Relaxed structures from a DFT study of a free-standing (110) film of 8 cation layers cut from tetragonal (P42/nmc) Hf0.5Zr0.5O2; indexed on a 3.6 × 3.6 × 5.2 Å cell, Hf and Zr in alternate planes, in-plane lattice relaxed, with areas as cut, bare

They can include metastable forms, forms that only their symmetry keeps from distorting, and reference structures, such as a clean host or a free molecule. Many lattices were held, and may come from another functional. Learned potentials proposed many of the starting structures, and made any amorphous part.

A film (8 Hf, 32 O and 8 Zr atoms), relaxed in r2SCAN+rVV10 with the lattice free:
48
Lattice="5.0358 -0.002 0 -0.0021 5.0734 0 0 0 34" pbc="T T F"
O 3.909 1.396 7.006
O 1.356 3.885 6.986
Zr 2.612 0.096 7.891
Hf 0.11 2.637 7.997
O 1.419 1.377 8.92
O 3.924 3.994 8.856
O 3.963 1.486 9.606
O 1.374 3.883 9.577
Zr 0.035 0.031 10.532
Hf 2.534 2.547 10.63
O 1.323 1.207 11.646
O 3.761 3.935 11.612
O 3.782 1.399 12.106
O 1.28 3.722 12.084
Zr 2.547 0.011 13.156
Hf 0.033 2.551 13.17
O 1.308 1.458 14.321
O 3.768 3.628 14.309
O 3.772 1.071 14.575
O 1.305 4.01 14.561
Hf 2.545 2.543 15.686
Zr 0.027 0.007 15.758
O 1.282 1.084 17.004
O 3.799 1.529 17.004
O 1.28 3.554 16.993
O 3.798 4 16.994
Zr 2.546 0.005 18.238
Hf 0.028 2.542 18.313
O 3.823 1.075 19.438
O 1.253 4.016 19.421
O 1.252 1.459 19.689
O 3.826 3.627 19.676
Zr 0.033 0.001 20.84
Hf 2.555 2.533 20.831
O 3.805 1.363 21.915
O 1.267 3.687 21.889
O 1.251 1.151 22.386
O 3.844 3.879 22.351
Hf 0.024 2.542 23.366
Zr 2.561 5.058 23.466
O 3.904 1.203 24.423
O 1.462 3.592 24.387
O 1.419 1.088 25.143
O 3.948 3.711 25.076
Hf 2.633 2.456 26
Zr 0.095 4.999 26.111
O 3.882 1.208 27.014
O 1.396 3.695 26.989
